Relaxed structures from a DFT study of these cases:
- isopropoxodimethylaluminium adsorbed on a full inhibitor layer of acetylacetone (enol) (bound by Hacac → C5H7O2* + ½ H2; 2.7 per nm²) on bare Cu(111)
- the reaction [C5H7O2]* + AlMe2(OiPr) → Me* + [C5H7O2]AlMe(OiPr)* (AlMe2(OiPr) = isopropoxodimethylaluminium) at a full inhibitor layer of acetylacetone (enol) (bound by Hacac → C5H7O2* + ½ H2; 2.7 per nm²) on bare Cu(111)
- the reaction AlMe2(OiPr) → AlMe(OiPr)* + Me* (AlMe2(OiPr) = isopropoxodimethylaluminium) at a full inhibitor layer of acetylacetone (enol) (bound by Hacac → C5H7O2* + ½ H2; 2.7 per nm²) on bare Cu(111)
- the reaction AlMe2(OiPr) → C5H12AlO* + H* (by C-H scission; AlMe2(OiPr) = isopropoxodimethylaluminium) at a full inhibitor layer of acetylacetone (enol) (bound by Hacac → C5H7O2* + ½ H2; 2.7 per nm²) on bare Cu(111)
- isopropoxodimethylaluminium adsorbed on a full inhibitor layer of acetylacetone (enol) (bound by Hacac → C5H7O2* + ½ H2; 2.7 per nm²), less one molecule per cell, on bare Cu(111)
- the reaction AlMe2(OiPr) → AlMe(OiPr)* + Me* (AlMe2(OiPr) = isopropoxodimethylaluminium) at a full inhibitor layer of acetylacetone (enol) (bound by Hacac → C5H7O2* + ½ H2; 2.7 per nm²), less one molecule per cell, on bare Cu(111)

They can include metastable forms and reference structures, such as a clean host or a free molecule. Learned potentials proposed many of the starting structures, and made any amorphous part.

A slab (AlC25Cu108H41O9), relaxed in r2SCAN+rVV10 with the first 54 atoms held:
184
Lattice="13.0813 0 0 -6.5407 11.3288 0 0 0 27.5" pbc="T T F"
Cu 2.907 0 6
Cu 7.267 0 6
Cu 11.628 0 6
Cu 0.727 1.259 6
Cu 5.087 1.259 6
Cu 9.448 1.259 6
Cu -1.454 2.518 6
Cu 2.907 2.518 6
Cu 7.267 2.518 6
Cu 0.727 3.776 6
Cu 5.087 3.776 6
Cu 9.448 3.776 6
Cu -1.454 5.035 6
Cu 2.907 5.035 6
Cu 7.267 5.035 6
Cu -3.634 6.294 6
Cu 0.727 6.294 6
Cu 5.087 6.294 6
Cu -1.454 7.553 6
Cu 2.907 7.553 6
Cu 7.267 7.553 6
Cu -3.634 8.811 6
Cu 0.727 8.811 6
Cu 5.087 8.811 6
Cu -5.814 10.07 6
Cu -1.453 10.07 6
Cu 2.907 10.07 6
Cu 1.454 0 8.055
Cu 5.814 0 8.055
Cu 10.174 0 8.055
Cu -0.727 1.259 8.055
Cu 3.634 1.259 8.055
Cu 7.994 1.259 8.055
Cu 1.454 2.518 8.055
Cu 5.814 2.518 8.055
Cu 10.174 2.518 8.055
Cu -0.727 3.776 8.055
Cu 3.634 3.776 8.055
Cu 7.994 3.776 8.055
Cu -2.907 5.035 8.055
Cu 1.454 5.035 8.055
Cu 5.814 5.035 8.055
Cu -0.727 6.294 8.055
Cu 3.634 6.294 8.055
Cu 7.994 6.294 8.055
Cu -2.907 7.553 8.055
Cu 1.454 7.553 8.055
Cu 5.814 7.553 8.055
Cu -5.087 8.811 8.055
Cu -0.727 8.811 8.055
Cu 3.634 8.811 8.055
Cu -2.907 10.07 8.055
Cu 1.454 10.07 8.055
Cu 5.814 10.07 8.055
Cu 2.18 1.223 10.097
Cu 6.535 1.24 10.097
Cu 10.893 1.239 10.061
Cu -0.003 2.52 10.088
Cu 4.374 2.495 10.143
Cu 8.714 2.509 10.085
Cu 2.16 3.758 10.093
Cu 6.525 3.759 10.113
Cu 10.879 3.766 10.115
Cu -0.008 5.023 10.1
Cu 4.364 5 10.099
Cu 8.714 5.027 10.137
Cu -2.197 6.288 10.139
Cu 2.164 6.277 10.09
Cu 6.54 6.26 10.092
Cu -4.358 7.549 10.123
Cu -0.017 7.525 10.105
Cu 4.352 7.534 10.068
Cu 2.178 8.797 10.073
Cu 6.53 8.795 10.063
Cu -4.36 10.041 10.119
Cu -0.012 10.045 10.075
Cu 4.351 10.054 10.078
Cu -2.202 11.308 10.103
Cu 2.144 11.305 10.106
Cu 6.529 11.324 10.066
Cu -2.187 8.801 10.168
Cu 0.68 1.232 12.102
Cu 9.463 1.196 12.082
Cu 11.606 2.448 12.091
Cu 2.876 2.491 12.107
Cu 7.261 2.469 12.083
Cu -1.49 4.992 12.119
Cu 2.901 5.015 12.081
Cu 7.197 5.079 12.141
Cu 0.773 6.292 12.141
Cu 5.049 6.309 12.102
Cu 2.919 7.538 12.103
Cu 7.18 7.558 12.078
Cu 0.793 8.79 12.079
Cu 5.05 8.797 12.122
Cu 2.914 10.042 12.124
Cu -1.385 10.076 12.136
Cu 7.173 10.054 12.064
Cu 5.065 11.302 12.115
Cu 2.844 0.03 12.161
Cu 5.087 1.219 12.17
Cu 0.733 3.699 12.167
Cu 5.053 3.749 12.222
Cu 9.479 3.73 12.175
Cu 9.41 6.273 12.197
Cu -1.423 7.535 12.174
Cu -3.672 8.809 12.21
Cu 0.742 11.301 12.197
O 7.955 3.687 13.668
O -0.005 4.937 13.687
C -0.697 11.291 13.832
O -3.94 7.458 13.94
O -3.653 10.204 13.864
O -0.85 7.591 14.087
H 5.282 0.825 14.23
O 5.125 4.056 14.206
H -1.187 10.398 14.245
H 6.83 0.012 14.318
H 11.069 0.3 14.651
H 9.647 1.995 14.65
H 1.713 6.765 14.685
H 1.139 0.715 14.804
H 7.029 6.073 14.835
H -0.691 2.693 14.864
C 7.917 3.185 14.869
C -0.4 4.793 14.916
H 3.406 6.328 14.921
C 8.373 7.703 14.931
H 4.435 8.482 14.886
C -4.415 10.178 14.896
H 5.761 10.442 15.037
C -1.128 7.16 15.243
C 5.491 3.627 15.332
C 9.224 2.689 15.389
H 0.885 3.192 15.444
C 2.513 6.687 15.434
C -4.945 8.999 15.427
C 1.802 0.181 15.497
C -0.182 3.433 15.496
H 9.925 3.529 15.451
C 4.958 11.035 15.471
H 2.718 0.771 15.572
C 7.706 6.528 15.57
C 3.743 8.86 15.629
C 6.778 3.132 15.655
C -0.965 5.813 15.659
H 8.457 5.773 15.811
H -2.319 8.825 15.774
C 2.699 8.029 16.046
H 3.5 3.371 16.063
C 3.891 10.182 16.055
H 11.879 0.403 16.219
H 2.175 5.971 16.185
C -1.59 8.167 16.244
H 7.505 9.085 16.302
H 9.144 2.189 16.352
C 4.471 3.704 16.438
H 1.324 0.105 16.473
H -0.532 3.347 16.524
H 7.142 6.792 16.464
H -0.742 8.792 16.543
H 4.96 0.722 16.572
H 6.905 2.719 16.647
H 4.359 4.751 16.733
H -1.231 5.583 16.682
O 1.829 8.373 16.928
O 3.123 10.747 16.918
H -2.018 7.714 17.139
H 4.754 3.127 17.315
H -2.322 10.629 17.316
C 4.692 0.263 17.525
O 0.349 10.685 17.613
Al 1.845 9.908 17.902
H 3.965 0.899 18.037
C 5.938 0.058 18.372
H 6.344 1.051 18.632
H -1.329 9.663 19.435
H 3.528 9.206 19.696
C 2.503 9.592 19.708
C -0.941 10.659 19.667
H 1.896 8.859 20.249
H -1.702 11.201 20.234
H -0.06 10.546 20.298
H 2.518 10.5 20.319

A slab (C20Cu108H28O8), relaxed in r2SCAN+rVV10 with the first 54 atoms held:
164
Lattice="13.0813 0 0 -6.5407 11.3288 0 0 0 25" pbc="T T F"
Cu 2.907 0 6
Cu 7.267 0 6
Cu 11.628 0 6
Cu 0.727 1.259 6
Cu 5.087 1.259 6
Cu 9.448 1.259 6
Cu -1.454 2.518 6
Cu 2.907 2.518 6
Cu 7.267 2.518 6
Cu 0.727 3.776 6
Cu 5.087 3.776 6
Cu 9.448 3.776 6
Cu -1.454 5.035 6
Cu 2.907 5.035 6
Cu 7.267 5.035 6
Cu -3.634 6.294 6
Cu 0.727 6.294 6
Cu 5.087 6.294 6
Cu -1.454 7.553 6
Cu 2.907 7.553 6
Cu 7.267 7.553 6
Cu -3.634 8.811 6
Cu 0.727 8.811 6
Cu 5.087 8.811 6
Cu -5.814 10.07 6
Cu -1.453 10.07 6
Cu 2.907 10.07 6
Cu 1.454 0 8.056
Cu 5.814 0 8.056
Cu 10.174 0 8.056
Cu -0.727 1.259 8.056
Cu 3.634 1.259 8.056
Cu 7.994 1.259 8.056
Cu 1.454 2.518 8.056
Cu 5.814 2.518 8.056
Cu 10.174 2.518 8.056
Cu -0.727 3.776 8.056
Cu 3.634 3.776 8.056
Cu 7.994 3.776 8.056
Cu -2.907 5.035 8.056
Cu 1.454 5.035 8.056
Cu 5.814 5.035 8.056
Cu -0.727 6.294 8.056
Cu 3.634 6.294 8.056
Cu 7.994 6.294 8.056
Cu -2.907 7.553 8.056
Cu 1.454 7.553 8.056
Cu 5.814 7.553 8.056
Cu -5.087 8.811 8.056
Cu -0.727 8.811 8.056
Cu 3.634 8.811 8.056
Cu -2.907 10.07 8.056
Cu 1.454 10.07 8.056
Cu 5.814 10.07 8.056
Cu 2.182 1.222 10.112
Cu 10.897 1.241 10.068
Cu 6.537 1.255 10.087
Cu 0.002 2.515 10.094
Cu 4.357 2.524 10.108
Cu 8.709 2.51 10.087
Cu 2.157 3.76 10.095
Cu 6.527 3.76 10.116
Cu 10.884 3.761 10.115
Cu -0.002 5.021 10.099
Cu 4.365 5.007 10.098
Cu 8.717 5.025 10.135
Cu -2.193 6.276 10.118
Cu 2.173 6.295 10.11
Cu 6.541 6.271 10.078
Cu -4.357 7.549 10.126
Cu 0.005 7.533 10.098
Cu 4.33 7.543 10.099
Cu -2.201 8.793 10.115
Cu 6.53 8.801 10.065
Cu -4.357 10.049 10.131
Cu -0.005 10.042 10.078
Cu 4.334 10.055 10.119
Cu -2.208 11.322 10.087
Cu 2.179 11.291 10.107
Cu 6.537 11.322 10.07
Cu 2.176 8.806 10.17
Cu 7.251 0 12.101
Cu 0.708 1.228 12.131
Cu 5.071 1.24 12.1
Cu 9.469 1.216 12.064
Cu 2.882 2.487 12.129
Cu 7.247 2.457 12.115
Cu 11.633 2.454 12.105
Cu -1.489 4.979 12.121
Cu 2.913 4.984 12.075
Cu 7.212 5.062 12.117
Cu 0.753 6.271 12.111
Cu 5.074 6.287 12.083
Cu -1.489 7.523 12.085
Cu 7.199 7.547 12.081
Cu 5.097 8.794 12.111
Cu -1.449 10.106 12.061
Cu 7.206 10.057 12.08
Cu 5.103 11.322 12.108
Cu 2.882 0.024 12.227
Cu 0.737 3.695 12.18
Cu 5.049 3.742 12.225
Cu 9.492 3.722 12.17
Cu 9.407 6.254 12.199
Cu 2.919 7.531 12.197
Cu -3.672 8.804 12.213
Cu 0.706 8.857 12.156
Cu 2.921 10.068 12.282
O 8.164 3.532 13.717
O 0.018 5.104 13.701
O -0.298 7.852 13.709
O -3.64 7.324 13.948
O -3.554 10.099 13.929
O 2.528 7.401 14.132
O 5.486 3.88 14.181
O 3.132 10.23 14.27
H 9.838 1.702 14.766
H 11.977 0.036 14.868
C 8.152 2.969 14.882
H 3.77 5.271 14.944
H 7.346 5.862 14.903
H 1.442 0.589 15.003
C -0.04 5.243 14.981
C 3.413 7.359 15.045
C 8.707 7.487 14.98
C -0.188 7.722 14.978
C -4.237 9.975 15.007
H 3.837 2.115 15.082
C 5.695 3.096 15.149
C 4.018 9.791 15.07
H 10.198 3.338 15.299
C 9.476 2.523 15.401
H -0.514 3.203 15.355
H 0.906 9.47 15.387
C 4.182 8.453 15.464
C -4.646 8.747 15.535
H -0.839 9.67 15.5
C 6.982 2.723 15.587
H 1.166 3.622 15.604
C 8.102 6.263 15.591
C -0.181 6.474 15.62
H 8.869 5.494 15.696
C 3.598 6.029 15.714
C -0.014 8.992 15.742
C 4.94 10.814 15.677
C -4.598 11.246 15.711
C 0.141 3.979 15.761
C 4.488 2.546 15.851
H 2.861 0.415 16.026
H 2.668 5.772 16.233
H 4.943 8.255 16.208
H 10.898 0.209 16.251
H 3.927 3.356 16.324
H 5.693 10.364 16.32
H 9.429 2.184 16.435
H 4.425 6.017 16.424
H 7.837 8.771 16.437
H 7.063 2.151 16.502
H 4.736 1.792 16.597
H 7.635 6.46 16.555
H -5.231 11.083 16.581
H -0.155 6.475 16.702
H -0.039 4.107 16.828
H 0.046 8.838 16.818

A slab (AlC20Cu108H34O7), relaxed in r2SCAN+rVV10 with the first 54 atoms held:
170
Lattice="13.0813 0 0 -6.5407 11.3288 0 0 0 25" pbc="T T F"
Cu 2.907 0 6
Cu 7.267 0 6
Cu 11.628 0 6
Cu 0.727 1.259 6
Cu 5.087 1.259 6
Cu 9.448 1.259 6
Cu -1.454 2.518 6
Cu 2.907 2.518 6
Cu 7.267 2.518 6
Cu 0.727 3.776 6
Cu 5.087 3.776 6
Cu 9.448 3.776 6
Cu -1.454 5.035 6
Cu 2.907 5.035 6
Cu 7.267 5.035 6
Cu -3.634 6.294 6
Cu 0.727 6.294 6
Cu 5.087 6.294 6
Cu -1.454 7.553 6
Cu 2.907 7.553 6
Cu 7.267 7.553 6
Cu -3.634 8.811 6
Cu 0.727 8.811 6
Cu 5.087 8.811 6
Cu -5.814 10.07 6
Cu -1.453 10.07 6
Cu 2.907 10.07 6
Cu 1.454 0 8.056
Cu 5.814 0 8.056
Cu 10.174 0 8.056
Cu -0.727 1.259 8.056
Cu 3.634 1.259 8.056
Cu 7.994 1.259 8.056
Cu 1.454 2.518 8.056
Cu 5.814 2.518 8.056
Cu 10.174 2.518 8.056
Cu -0.727 3.776 8.056
Cu 3.634 3.776 8.056
Cu 7.994 3.776 8.056
Cu -2.907 5.035 8.056
Cu 1.454 5.035 8.056
Cu 5.814 5.035 8.056
Cu -0.727 6.294 8.056
Cu 3.634 6.294 8.056
Cu 7.994 6.294 8.056
Cu -2.907 7.553 8.056
Cu 1.454 7.553 8.056
Cu 5.814 7.553 8.056
Cu -5.087 8.811 8.056
Cu -0.727 8.811 8.056
Cu 3.634 8.811 8.056
Cu -2.907 10.07 8.056
Cu 1.454 10.07 8.056
Cu 5.814 10.07 8.056
Cu 2.175 1.259 10.074
Cu 6.547 1.262 10.12
Cu 10.903 1.263 10.097
Cu -0.014 2.509 10.108
Cu 4.349 2.503 10.09
Cu 8.709 2.522 10.128
Cu 6.53 3.746 10.106
Cu 2.182 3.784 10.135
Cu -0.028 5.012 10.116
Cu 4.331 5.021 10.126
Cu 8.725 5.016 10.12
Cu -2.191 6.282 10.128
Cu 2.185 6.262 10.111
Cu 6.538 6.286 10.085
Cu -0.013 7.539 10.091
Cu 4.354 7.538 10.075
Cu 8.712 7.541 10.106
Cu -2.194 8.8 10.12
Cu 2.171 8.797 10.063
Cu 6.539 8.792 10.098
Cu 4.347 10.048 10.069
Cu -4.364 10.051 10.097
Cu -0.024 10.054 10.096
Cu -2.177 11.306 10.101
Cu 2.167 11.312 10.068
Cu 6.533 11.317 10.067
Cu 10.89 3.753 10.168
Cu 2.896 0.005 12.103
Cu 0.745 1.203 12.081
Cu 5.065 1.244 12.129
Cu 9.447 1.181 12.068
Cu 2.897 2.492 12.128
Cu 0.734 3.748 12.125
Cu 5.048 3.75 12.128
Cu 7.188 5.033 12.076
Cu 0.728 6.283 12.099
Cu 5.064 6.284 12.11
Cu 9.405 6.282 12.119
Cu -1.417 7.531 12.135
Cu 2.91 7.572 12.069
Cu 0.766 8.8 12.089
Cu 5.07 8.795 12.125
Cu -3.676 8.867 12.137
Cu 2.901 10.048 12.117
Cu 7.23 10.066 12.109
Cu 0.734 11.294 12.123
Cu 5.074 11.258 12.07
Cu 7.214 2.446 12.225
Cu 11.649 2.432 12.213
Cu 9.433 3.729 12.198
Cu -1.397 5.034 12.198
Cu 7.187 7.538 12.169
Cu -1.439 10.111 12.184
Cu 2.889 5.032 12.328
O -4.215 7.592 13.713
O -2.645 4.796 13.814
O -1.728 8.806 13.795
O 8.203 3.193 13.873
H 2.84 7.355 13.995
O -0.949 2.273 14.184
O 2.628 5.355 14.407
H 10.347 0.467 14.519
H 5.069 2.619 14.69
H 3.642 0.691 14.797
C 12.328 1.219 14.85
O 1.845 2.675 14.809
H 4.949 6.573 14.916
C 2.807 6.689 14.888
H 5.512 4.277 15.037
C -2.516 4.429 15.039
C -4.084 7.583 14.994
C -1.975 8.899 15.048
H 8.068 0.858 15.098
C 8.609 2.897 15.051
H 0.714 7.106 15.079
C 1.725 1.453 15.222
H -0.417 4.577 15.225
C 11.141 0.393 15.266
C 0.523 0.763 15.258
H 7.759 5.893 15.317
C 4.871 3.454 15.374
H 4.86 10.674 15.419
H -1.058 10.773 15.405
Al 2.965 3.958 15.494
C 4.141 6.877 15.586
H 6.977 7.439 15.603
C 2.966 0.744 15.661
C 7.93 1.748 15.725
C 9.668 3.565 15.677
H -1.299 6.025 15.713
C 7.912 6.887 15.747
C 1.614 7.151 15.698
C -3.045 8.235 15.664
H -0.027 9.398 15.727
H -5.979 11.099 15.687
H 6.857 1.937 15.768
C -1.307 4.933 15.754
H 4.282 7.932 15.834
C -1.048 9.768 15.838
H 1.77 8.187 16.011
H -3.783 11.063 16.008
H 10.756 0.797 16.209
H 3.489 1.306 16.438
H 5.238 3.155 16.366
H 4.208 6.293 16.509
H 1.466 6.535 16.586
H 8.318 1.556 16.724
H 9.899 3.284 16.696
H -3.096 8.264 16.745
H -1.265 4.605 16.791
H 8.123 6.8 16.811
H -1.312 9.821 16.893
C 2.297 4.154 17.346
H 1.221 4.347 17.393
H 2.462 3.215 17.889
H 2.79 4.933 17.936

A slab (AlC20Cu108H34O7), relaxed in r2SCAN+rVV10 with the first 54 atoms held:
170
Lattice="13.0813 0 0 -6.5407 11.3288 0 0 0 25" pbc="T T F"
Cu 2.907 0 6
Cu 7.267 0 6
Cu 11.628 0 6
Cu 0.727 1.259 6
Cu 5.087 1.259 6
Cu 9.448 1.259 6
Cu -1.454 2.518 6
Cu 2.907 2.518 6
Cu 7.267 2.518 6
Cu 0.727 3.776 6
Cu 5.087 3.776 6
Cu 9.448 3.776 6
Cu -1.454 5.035 6
Cu 2.907 5.035 6
Cu 7.267 5.035 6
Cu -3.634 6.294 6
Cu 0.727 6.294 6
Cu 5.087 6.294 6
Cu -1.454 7.553 6
Cu 2.907 7.553 6
Cu 7.267 7.553 6
Cu -3.634 8.811 6
Cu 0.727 8.811 6
Cu 5.087 8.811 6
Cu -5.814 10.07 6
Cu -1.453 10.07 6
Cu 2.907 10.07 6
Cu 1.454 0 8.056
Cu 5.814 0 8.056
Cu 10.174 0 8.056
Cu -0.727 1.259 8.056
Cu 3.634 1.259 8.056
Cu 7.994 1.259 8.056
Cu 1.454 2.518 8.056
Cu 5.814 2.518 8.056
Cu 10.174 2.518 8.056
Cu -0.727 3.776 8.056
Cu 3.634 3.776 8.056
Cu 7.994 3.776 8.056
Cu -2.907 5.035 8.056
Cu 1.454 5.035 8.056
Cu 5.814 5.035 8.056
Cu -0.727 6.294 8.056
Cu 3.634 6.294 8.056
Cu 7.994 6.294 8.056
Cu -2.907 7.553 8.056
Cu 1.454 7.553 8.056
Cu 5.814 7.553 8.056
Cu -5.087 8.811 8.056
Cu -0.727 8.811 8.056
Cu 3.634 8.811 8.056
Cu -2.907 10.07 8.056
Cu 1.454 10.07 8.056
Cu 5.814 10.07 8.056
Cu 2.163 1.251 10.068
Cu 6.54 1.255 10.105
Cu 10.903 1.27 10.106
Cu -0.016 2.526 10.143
Cu 4.354 2.499 10.07
Cu 8.707 2.512 10.108
Cu 2.158 3.767 10.102
Cu 6.538 3.762 10.102
Cu 10.9 3.77 10.123
Cu 4.356 5.029 10.075
Cu 8.708 5.021 10.096
Cu -2.185 6.277 10.08
Cu 2.163 6.285 10.121
Cu 6.554 6.291 10.132
Cu 0.021 7.525 10.112
Cu 4.356 7.545 10.073
Cu 8.715 7.55 10.137
Cu -2.196 8.802 10.12
Cu 2.18 8.805 10.076
Cu 6.537 8.79 10.1
Cu -4.365 10.043 10.103
Cu -0.03 10.053 10.103
Cu 4.354 10.063 10.072
Cu -2.185 11.3 10.098
Cu 2.17 11.312 10.071
Cu 6.53 11.327 10.069
Cu 0.014 5.038 10.185
Cu 2.871 0.016 12.085
Cu 0.72 1.217 12.119
Cu 5.051 1.235 12.113
Cu 9.426 1.188 12.094
Cu 2.898 2.484 12.09
Cu 5.022 3.745 12.079
Cu 9.411 3.684 12.106
Cu -1.406 5.04 12.15
Cu 2.912 5.016 12.103
Cu 7.198 5.053 12.136
Cu -3.629 6.302 12.079
Cu 5.052 6.294 12.106
Cu -1.399 7.518 12.062
Cu 2.928 7.557 12.092
Cu 0.755 8.817 12.091
Cu 5.061 8.811 12.118
Cu 2.907 10.056 12.116
Cu 7.226 10.09 12.088
Cu 0.726 11.297 12.128
Cu 5.075 11.29 12.095
Cu 7.208 2.422 12.176
Cu 11.628 2.496 12.203
Cu 0.751 3.748 12.236
Cu 7.201 7.557 12.224
Cu -3.647 8.821 12.189
Cu -1.427 10.079 12.201
Cu 0.777 6.296 12.373
O 9.854 5.02 13.622
O 7.426 3.722 13.752
O 8.326 7.964 13.931
O -2.329 9.25 13.88
O 11.29 2.65 14.198
H 0.866 8.479 14.231
H 4.138 4.103 14.525
O 1.056 6.458 14.504
H 3.29 7.961 14.537
H 3.064 1.997 14.618
O 0.922 3.616 14.602
H 4.228 5.85 14.638
H 10.303 0.171 14.731
C 9.723 5.061 14.906
H 4.669 0.365 14.95
C 11.708 1.737 14.959
C 7.708 3.627 14.999
C 1.185 7.788 15.038
C -4.932 8.611 15.019
H 6.077 9.009 14.996
C -2.725 9.765 14.987
C 1.044 2.405 15.091
C 3.789 4.963 15.11
H -2.429 6.904 15.229
C -0.003 1.518 15.254
H -1.341 5.532 15.348
H 7.062 1.654 15.36
Al 1.812 5.061 15.358
C 2.623 8.13 15.39
C 10.684 0.808 15.543
C 2.411 1.969 15.502
H -0.792 10.45 15.537
H 5.829 2.874 15.649
C 8.732 4.366 15.598
C -2.343 5.882 15.612
C -3.949 9.441 15.586
C -1.823 10.799 15.584
H 0.243 0.585 15.746
H 6.493 7.45 15.689
C 6.797 8.499 15.652
H 2.695 9.187 15.661
C 6.891 2.651 15.783
H 2.401 0.956 15.895
H 9.838 1.397 15.904
H -0.78 7.95 15.934
H 4.253 4.877 16.104
H 2.843 2.651 16.239
H 2.981 7.534 16.235
C 0.266 8.013 16.227
H 11.076 0.176 16.339
H -4.182 9.916 16.53
H 6.754 8.941 16.647
H 0.447 9.006 16.644
H -2.089 11.066 16.607
H 8.805 4.344 16.678
H -2.467 5.887 16.694
H 7.142 2.645 16.843
H 0.455 7.282 17.011
C 1.292 4.925 17.264
H 0.211 5.009 17.421
H 1.585 3.955 17.683
H 1.768 5.68 17.899

A slab (C15Cu108H21O6), relaxed in r2SCAN+rVV10 with the first 54 atoms held:
150
Lattice="13.0813 0 0 -6.5407 11.3288 0 0 0 25" pbc="T T F"
Cu 2.907 0 6
Cu 7.267 0 6
Cu 11.628 0 6
Cu 0.727 1.259 6
Cu 5.087 1.259 6
Cu 9.448 1.259 6
Cu -1.454 2.518 6
Cu 2.907 2.518 6
Cu 7.267 2.518 6
Cu 0.727 3.776 6
Cu 5.087 3.776 6
Cu 9.448 3.776 6
Cu -1.454 5.035 6
Cu 2.907 5.035 6
Cu 7.267 5.035 6
Cu -3.634 6.294 6
Cu 0.727 6.294 6
Cu 5.087 6.294 6
Cu -1.454 7.553 6
Cu 2.907 7.553 6
Cu 7.267 7.553 6
Cu -3.634 8.811 6
Cu 0.727 8.811 6
Cu 5.087 8.811 6
Cu -5.814 10.07 6
Cu -1.453 10.07 6
Cu 2.907 10.07 6
Cu 1.454 0 8.056
Cu 5.814 0 8.056
Cu 10.174 0 8.056
Cu -0.727 1.259 8.056
Cu 3.634 1.259 8.056
Cu 7.994 1.259 8.056
Cu 1.454 2.518 8.056
Cu 5.814 2.518 8.056
Cu 10.174 2.518 8.056
Cu -0.727 3.776 8.056
Cu 3.634 3.776 8.056
Cu 7.994 3.776 8.056
Cu -2.907 5.035 8.056
Cu 1.454 5.035 8.056
Cu 5.814 5.035 8.056
Cu -0.727 6.294 8.056
Cu 3.634 6.294 8.056
Cu 7.994 6.294 8.056
Cu -2.907 7.553 8.056
Cu 1.454 7.553 8.056
Cu 5.814 7.553 8.056
Cu -5.087 8.811 8.056
Cu -0.727 8.811 8.056
Cu 3.634 8.811 8.056
Cu -2.907 10.07 8.056
Cu 1.454 10.07 8.056
Cu 5.814 10.07 8.056
Cu 6.54 1.25 10.11
Cu 2.178 1.255 10.068
Cu 10.892 1.262 10.128
Cu -0.018 2.515 10.127
Cu 4.354 2.5 10.079
Cu 8.713 2.501 10.138
Cu 2.156 3.763 10.121
Cu 6.533 3.755 10.099
Cu 10.895 3.76 10.139
Cu -0.003 5.012 10.125
Cu 4.356 5.02 10.081
Cu 8.705 5.015 10.092
Cu -2.188 6.279 10.077
Cu 2.189 6.278 10.087
Cu 6.542 6.291 10.128
Cu 0.01 7.538 10.073
Cu 4.349 7.539 10.086
Cu 8.71 7.551 10.135
Cu -2.202 8.806 10.125
Cu 2.174 8.796 10.082
Cu 6.531 8.787 10.103
Cu -4.365 10.044 10.104
Cu -0.026 10.046 10.116
Cu 4.345 10.053 10.076
Cu -2.18 11.299 10.104
Cu 2.182 11.325 10.113
Cu 6.528 11.322 10.062
Cu 2.882 0.016 12.089
Cu 0.749 1.195 12.077
Cu 5.053 1.24 12.124
Cu 2.907 2.488 12.128
Cu 9.438 3.739 12.117
Cu 5.022 3.756 12.107
Cu 2.909 5.024 12.143
Cu -1.382 5.078 12.134
Cu 7.188 5.05 12.119
Cu -3.639 6.303 12.072
Cu 0.773 6.298 12.125
Cu 5.041 6.275 12.133
Cu -1.385 7.54 12.057
Cu 2.908 7.53 12.142
Cu 0.755 8.787 12.128
Cu 5.053 8.782 12.127
Cu 2.902 10.012 12.125
Cu 7.237 10.072 12.09
Cu 5.101 11.244 12.082
Cu 0.714 11.282 12.135
Cu 9.417 1.158 12.2
Cu 7.181 2.427 12.174
Cu 11.647 2.45 12.192
Cu 0.781 3.764 12.226
Cu 7.201 7.542 12.218
Cu -3.64 8.813 12.198
Cu -1.427 10.077 12.226
O -2.859 5.086 13.633
O 7.876 3.724 13.657
O 10.319 1.863 13.907
O -0.332 3.178 13.9
O 8.313 7.931 13.932
O -2.407 9.349 13.919
H 4.465 0.503 14.907
H 1.964 2.167 14.911
C 7.961 3.839 14.936
C 10.071 5.141 14.911
H 5.984 8.907 14.944
H 3.325 10.732 14.884
C 10.775 1.31 14.967
C -0.119 2.502 14.968
C 8.071 8.6 14.996
C -2.874 9.878 14.989
H -1.957 6.923 15.311
H 6.808 2.126 15.405
H 5.917 3.631 15.442
H -0.976 5.468 15.391
C 12.021 1.628 15.526
C 9.925 0.245 15.587
C 1.238 2.643 15.584
H 1.513 3.698 15.636
C 8.986 4.55 15.565
H 6.458 7.361 15.626
C 6.716 8.422 15.604
C -4.1 9.508 15.557
C -2.058 10.977 15.597
H 8.904 0.613 15.712
C 6.875 3.173 15.715
C -1.953 5.882 15.656
H -1.015 10.66 15.671
H 12.306 1.108 16.431
H -4.401 10.017 16.463
H 3.775 11.22 16.54
H 1.304 2.183 16.568
H 8.958 4.619 16.644
H 6.638 8.854 16.601
H -2.43 11.291 16.571
H -2.096 5.853 16.734
H 7.021 3.239 16.791
